Relaxed structures from a DFT study of the reaction C4H10N* + H2 → BuNH2 + H* at a full inhibitor layer of butylamine (bound by BuNH2 → C4H10N* + ½ H2; 6.1 per nm²) on bare Cu(111)

They can include metastable forms and reference structures, such as a clean host or a free molecule. Learned potentials proposed many of the starting structures, and made any amorphous part.

A slab (C32Cu108H81N8), relaxed in r2SCAN+rVV10 with the first 54 atoms held:
229
Lattice="13.0813 0 0 -6.5407 11.3288 0 0 0 30" pbc="T T F"
Cu 2.907 0 6
Cu 7.267 0 6
Cu 11.628 0 6
Cu 0.727 1.259 6
Cu 5.087 1.259 6
Cu 9.448 1.259 6
Cu -1.454 2.518 6
Cu 2.907 2.518 6
Cu 7.267 2.518 6
Cu 0.727 3.776 6
Cu 5.087 3.776 6
Cu 9.448 3.776 6
Cu -1.454 5.035 6
Cu 2.907 5.035 6
Cu 7.267 5.035 6
Cu -3.634 6.294 6
Cu 0.727 6.294 6
Cu 5.087 6.294 6
Cu -1.454 7.553 6
Cu 2.907 7.553 6
Cu 7.267 7.553 6
Cu -3.634 8.811 6
Cu 0.727 8.811 6
Cu 5.087 8.811 6
Cu -5.814 10.07 6
Cu -1.453 10.07 6
Cu 2.907 10.07 6
Cu 1.454 0 8.056
Cu 5.814 0 8.056
Cu 10.174 0 8.056
Cu -0.727 1.259 8.056
Cu 3.634 1.259 8.056
Cu 7.994 1.259 8.056
Cu 1.454 2.518 8.056
Cu 5.814 2.518 8.056
Cu 10.174 2.518 8.056
Cu -0.727 3.776 8.056
Cu 3.634 3.776 8.056
Cu 7.994 3.776 8.056
Cu -2.907 5.035 8.056
Cu 1.454 5.035 8.056
Cu 5.814 5.035 8.056
Cu -0.727 6.294 8.056
Cu 3.634 6.294 8.056
Cu 7.994 6.294 8.056
Cu -2.907 7.553 8.056
Cu 1.454 7.553 8.056
Cu 5.814 7.553 8.056
Cu -5.087 8.811 8.056
Cu -0.727 8.811 8.056
Cu 3.634 8.811 8.056
Cu -2.907 10.07 8.056
Cu 1.454 10.07 8.056
Cu 5.814 10.07 8.056
Cu 4.333 0.019 10.12
Cu 13.072 0.008 10.091
Cu 2.164 1.237 10.078
Cu 6.525 1.234 10.076
Cu 10.895 1.238 10.059
Cu 0.022 2.501 10.139
Cu 4.385 2.504 10.117
Cu 8.729 2.524 10.077
Cu 2.144 3.798 10.125
Cu 6.507 3.797 10.121
Cu 10.876 3.789 10.137
Cu -0.015 5.009 10.081
Cu 4.342 5.016 10.079
Cu 8.712 5.012 10.081
Cu -2.143 6.278 10.122
Cu 2.209 6.284 10.124
Cu 6.569 6.279 10.116
Cu -0.02 7.573 10.125
Cu 4.331 7.577 10.134
Cu 8.697 7.569 10.114
Cu -2.187 8.787 10.08
Cu 2.179 8.808 10.115
Cu 6.516 8.789 10.089
Cu 4.374 10.039 10.088
Cu -4.326 10.051 10.113
Cu 0.029 10.053 10.123
Cu 2.148 11.322 10.122
Cu 11.589 2.446 12.05
Cu 2.885 2.501 11.996
Cu 7.264 2.509 11.993
Cu 0.717 6.277 12.005
Cu 5.077 6.297 11.999
Cu 9.452 6.271 11.996
Cu -5.8 10.053 11.993
Cu -1.448 10.063 12
Cu 11.635 0.008 12.141
Cu 9.449 1.287 12.098
Cu 2.956 10.138 12.107
Cu 2.924 0.017 12.229
Cu 5.091 1.287 12.229
Cu 0.727 3.777 12.244
Cu 5.101 3.801 12.224
Cu -1.452 5.037 12.236
Cu 2.903 5.049 12.249
Cu 7.278 5.055 12.231
Cu -1.425 7.564 12.249
Cu 2.91 7.562 12.247
Cu 7.306 7.57 12.21
Cu -3.608 8.831 12.225
Cu 0.75 8.849 12.243
Cu 7.302 0.029 12.258
Cu 0.708 1.258 12.254
Cu 9.459 3.765 12.263
Cu 5.095 8.826 12.338
H 4.337 10.208 13.118
N 1.785 0.537 13.775
N 6.124 0.582 13.774
N -0.446 4.273 13.778
N 3.965 4.324 13.772
N 8.309 4.362 13.785
N 6.231 8.016 13.798
N -2.569 8.136 13.778
N 1.791 8.146 13.788
H -0.928 3.46 14.156
H 3.537 3.49 14.159
H 7.83 3.566 14.19
H 5.846 7.161 14.182
H -3.066 7.345 14.173
H 1.314 7.341 14.181
H -5.203 11.046 14.172
H -0.89 11.106 14.17
H 7.684 1.544 14.841
H 1.886 2.389 14.792
H 1.102 5.244 14.846
H 9.886 5.358 14.786
H 4.079 6.155 14.827
H -1.029 9.128 14.839
H 6.248 9.856 14.84
H 1.879 9.987 14.84
C 2.262 1.359 14.898
H 3.363 1.415 14.89
C 6.593 1.406 14.902
H 6.137 2.408 14.854
C 0.013 5.09 14.914
C 4.456 5.124 14.908
H 5.557 5.179 14.889
C 8.804 5.187 14.899
H -0.451 6.089 14.874
H 8.317 6.176 14.886
C 6.676 8.845 14.929
C -2.117 8.973 14.902
C 2.275 8.964 14.917
H 7.772 8.959 14.913
H 3.369 9.058 14.877
H -2.59 9.968 14.851
H 0.702 0.777 16.248
C 1.8 0.791 16.231
C 6.243 0.759 16.233
H 9.051 3.544 16.25
C -0.318 4.438 16.248
H 2.917 4.476 16.246
C 4.014 4.523 16.232
C 8.54 4.516 16.238
C -2.456 8.328 16.236
C 1.876 8.353 16.249
H 5.157 0.6 16.267
H 0.153 3.446 16.284
H 4.363 3.482 16.274
H -1.402 4.265 16.296
H 7.465 4.297 16.308
H 6.668 7.221 16.322
H -1.975 7.342 16.279
H 2.282 7.333 16.302
H -3.538 8.14 16.267
H 5.162 8.12 16.254
H 0.783 8.248 16.285
C 6.254 8.236 16.256
H -4.419 11.07 16.288
H 0.158 11.09 16.264
C 2.326 1.541 17.447
H 3.421 1.569 17.409
H 7.762 1.708 17.422
H 2.001 2.586 17.402
H 6.234 2.559 17.408
H 5.607 5.33 17.428
C 8.964 5.335 17.448
H 1.201 5.438 17.396
H -3.043 5.54 17.394
H -0.343 6.252 17.404
H 4.158 6.307 17.425
H 8.472 6.314 17.414
H 7.767 9.187 17.45
H -0.974 9.339 17.423
H 3.444 9.263 17.407
H 6.24 10.039 17.428
H -2.531 10.132 17.405
H 1.944 10.165 17.408
C 6.678 1.558 17.454
C 0.122 5.26 17.453
C 4.513 5.271 17.46
C 6.681 9.037 17.478
C -2.052 9.147 17.454
C 2.354 9.149 17.457
H 5.205 0.748 18.83
H 0.787 0.898 18.834
C 1.877 0.919 18.762
C 6.288 0.886 18.765
H 4.442 3.595 18.839
H 9.138 3.675 18.835
C -0.221 4.597 18.779
H 2.983 4.584 18.841
C 4.074 4.622 18.767
C 8.639 4.646 18.766
H -3.491 8.295 18.84
C 6.293 8.364 18.788
C -2.414 8.467 18.769
C 1.963 8.495 18.775
H -4.311 11.216 18.849
H 0.264 3.621 18.867
H -1.299 4.437 18.871
H 7.564 4.467 18.861
H 6.746 7.372 18.869
H -1.923 7.493 18.857
H 2.388 7.49 18.855
H 5.21 8.234 18.858
H 0.876 8.394 18.855
H 0.208 11.227 18.853
H 2.259 1.476 19.62
H 6.603 1.479 19.626
H 0.1 5.206 19.627
H 4.448 5.174 19.632
H 8.955 5.246 19.622
H -2.113 9.071 19.627
H 2.309 9.073 19.634
H 6.616 8.95 19.651

A slab (C32Cu108H81N8), relaxed in r2SCAN+rVV10 with the first 54 atoms held:
229
Lattice="13.0813 0 0 -6.5407 11.3288 0 0 0 30" pbc="T T F"
Cu 2.907 0 6
Cu 7.267 0 6
Cu 11.628 0 6
Cu 0.727 1.259 6
Cu 5.087 1.259 6
Cu 9.448 1.259 6
Cu -1.454 2.518 6
Cu 2.907 2.518 6
Cu 7.267 2.518 6
Cu 0.727 3.776 6
Cu 5.087 3.776 6
Cu 9.448 3.776 6
Cu -1.454 5.035 6
Cu 2.907 5.035 6
Cu 7.267 5.035 6
Cu -3.634 6.294 6
Cu 0.727 6.294 6
Cu 5.087 6.294 6
Cu -1.454 7.552 6
Cu 2.907 7.552 6
Cu 7.267 7.552 6
Cu -3.634 8.811 6
Cu 0.727 8.811 6
Cu 5.087 8.811 6
Cu -5.814 10.07 6
Cu -1.454 10.07 6
Cu 2.907 10.07 6
Cu 1.454 0 8.056
Cu 5.814 0 8.056
Cu 10.174 0 8.056
Cu -0.727 1.259 8.056
Cu 3.634 1.259 8.056
Cu 7.994 1.259 8.056
Cu 1.454 2.518 8.056
Cu 5.814 2.518 8.056
Cu 10.174 2.518 8.056
Cu -0.727 3.776 8.056
Cu 3.634 3.776 8.056
Cu 7.994 3.776 8.056
Cu -2.907 5.035 8.056
Cu 1.454 5.035 8.056
Cu 5.814 5.035 8.056
Cu -0.727 6.294 8.056
Cu 3.634 6.294 8.056
Cu 7.994 6.294 8.056
Cu -2.907 7.552 8.056
Cu 1.454 7.552 8.056
Cu 5.814 7.552 8.056
Cu -5.087 8.811 8.056
Cu -0.727 8.811 8.056
Cu 3.634 8.811 8.056
Cu -2.907 10.07 8.056
Cu 1.454 10.07 8.056
Cu 5.814 10.07 8.056
Cu 10.894 1.246 10.031
Cu 4.332 0.017 10.118
Cu 8.692 0.008 10.122
Cu 13.068 0.017 10.094
Cu 2.161 1.239 10.078
Cu 6.525 1.233 10.075
Cu 4.386 2.503 10.117
Cu 8.742 2.516 10.094
Cu 2.144 3.798 10.123
Cu 6.51 3.795 10.119
Cu -0.013 5.013 10.079
Cu 4.343 5.011 10.076
Cu 8.714 5.009 10.077
Cu -2.145 6.274 10.123
Cu 2.211 6.283 10.127
Cu 6.57 6.278 10.119
Cu -0.024 7.574 10.127
Cu 4.332 7.57 10.117
Cu 8.694 7.568 10.117
Cu -2.192 8.784 10.075
Cu 2.17 8.795 10.095
Cu 6.526 8.785 10.075
Cu 4.381 10.05 10.122
Cu -4.329 10.052 10.119
Cu 0.03 10.054 10.117
Cu 0.011 2.501 10.151
Cu 10.882 3.778 10.151
Cu 2.891 2.506 11.995
Cu 7.27 2.503 11.993
Cu 0.72 6.282 12.007
Cu 5.073 6.29 11.993
Cu 9.446 6.275 11.996
Cu -1.449 10.057 11.993
Cu 7.253 10.064 11.992
Cu 11.584 2.44 12.086
Cu 2.928 10.106 12.06
Cu 2.931 0.013 12.226
Cu 11.621 0.01 12.155
Cu 5.093 1.287 12.225
Cu 9.459 1.258 12.155
Cu 0.725 3.777 12.241
Cu 5.104 3.796 12.226
Cu -1.452 5.036 12.238
Cu 2.904 5.054 12.249
Cu 7.268 5.063 12.229
Cu -1.433 7.562 12.246
Cu 2.924 7.577 12.24
Cu 7.288 7.571 12.227
Cu -3.626 8.833 12.227
Cu 0.74 8.84 12.241
Cu 7.293 0.023 12.252
Cu 0.733 1.254 12.254
Cu 9.441 3.779 12.253
Cu 5.093 8.845 12.25
H 10.898 1.251 13.138
N 1.82 0.564 13.779
N 6.127 0.588 13.771
N -0.422 4.308 13.783
N 3.98 4.348 13.772
N 8.303 4.377 13.78
N -2.58 8.14 13.773
N 6.164 8.117 13.771
N 1.832 8.208 13.78
H -0.892 3.501 14.189
H 3.54 3.525 14.169
H 7.816 3.584 14.183
H -3.059 7.34 14.17
H 5.713 7.298 14.164
H 1.375 7.419 14.226
H -5.165 11.073 14.181
H -0.901 11.119 14.166
H 3.439 9.207 14.743
H 1.924 10.101 14.737
H 7.694 1.545 14.831
H 1.915 2.424 14.78
H 1.152 5.287 14.809
H 9.876 5.378 14.78
H -0.389 6.156 14.821
H 4.064 6.18 14.831
H -1.037 9.125 14.84
C 2.349 9.092 14.843
H 6.194 9.947 14.842
H -2.592 9.976 14.838
C 2.291 1.396 14.897
C 6.603 1.408 14.898
H 3.392 1.452 14.895
H 6.149 2.412 14.855
C 0.061 5.152 14.889
C 4.474 5.16 14.897
H 5.572 5.249 14.851
C 8.795 5.201 14.895
H 8.303 6.187 14.888
C 6.633 8.939 14.9
C -2.128 8.978 14.896
H 7.727 9.059 14.85
H 0.723 0.828 16.241
C 1.821 0.839 16.232
C 6.259 0.76 16.229
H 9.061 3.557 16.243
C 4.078 4.545 16.23
C 8.538 4.523 16.232
C -0.269 4.55 16.246
C -2.48 8.339 16.23
C 6.258 8.305 16.229
C 2.02 8.541 16.219
H 5.171 0.616 16.276
H 0.18 3.549 16.307
H 4.461 3.516 16.266
H 7.466 4.293 16.301
H -1.356 4.404 16.313
H 2.984 4.464 16.263
H -2.011 7.347 16.274
H 6.693 7.297 16.27
H 2.441 7.528 16.303
H -3.564 8.164 16.258
H 5.169 8.167 16.254
H 0.93 8.424 16.301
H -4.402 11.119 16.298
H 0.16 11.084 16.251
H 1.288 5.549 17.346
H 3.613 9.512 17.291
H 2.109 10.406 17.289
C 6.72 1.547 17.448
C 2.34 1.596 17.446
H 3.436 1.617 17.418
H 7.807 1.681 17.404
H 2.021 2.642 17.391
H 6.292 2.555 17.411
C 4.572 5.311 17.449
C 8.952 5.346 17.445
C 0.205 5.397 17.421
H 5.664 5.396 17.407
H -3.058 5.566 17.39
H 4.192 6.338 17.412
H 8.447 6.318 17.413
H -0.239 6.397 17.351
H -5.297 9.247 17.414
C -2.066 9.153 17.448
H -0.986 9.337 17.413
C 2.526 9.396 17.373
H -2.538 10.141 17.402
H 6.258 10.102 17.41
C 6.699 9.099 17.451
C 2.17 8.798 18.728
H 5.251 0.754 18.837
C 6.335 0.877 18.761
H 0.783 0.975 18.823
C 1.874 0.987 18.762
H 4.549 3.64 18.836
H 9.15 3.686 18.828
H 3.07 4.599 18.846
C 8.637 4.65 18.762
C 4.159 4.659 18.763
C -0.136 4.776 18.769
H 6.768 7.426 18.834
H -1.936 7.5 18.849
H 2.6 7.798 18.84
H -3.505 8.302 18.835
H 5.236 8.297 18.84
C 6.32 8.421 18.761
C -2.427 8.473 18.762
H 1.086 8.697 18.838
H 0.242 11.212 18.84
H 0.327 3.791 18.874
H 7.565 4.457 18.858
H -1.216 4.644 18.878
H -4.322 11.282 18.86
H 2.252 1.548 19.619
H 6.667 1.462 19.621
H 4.529 5.222 19.622
H 8.947 5.253 19.618
H 0.21 5.397 19.598
H 6.653 9.002 19.624
H -2.126 9.077 19.621
H 2.533 9.413 19.554
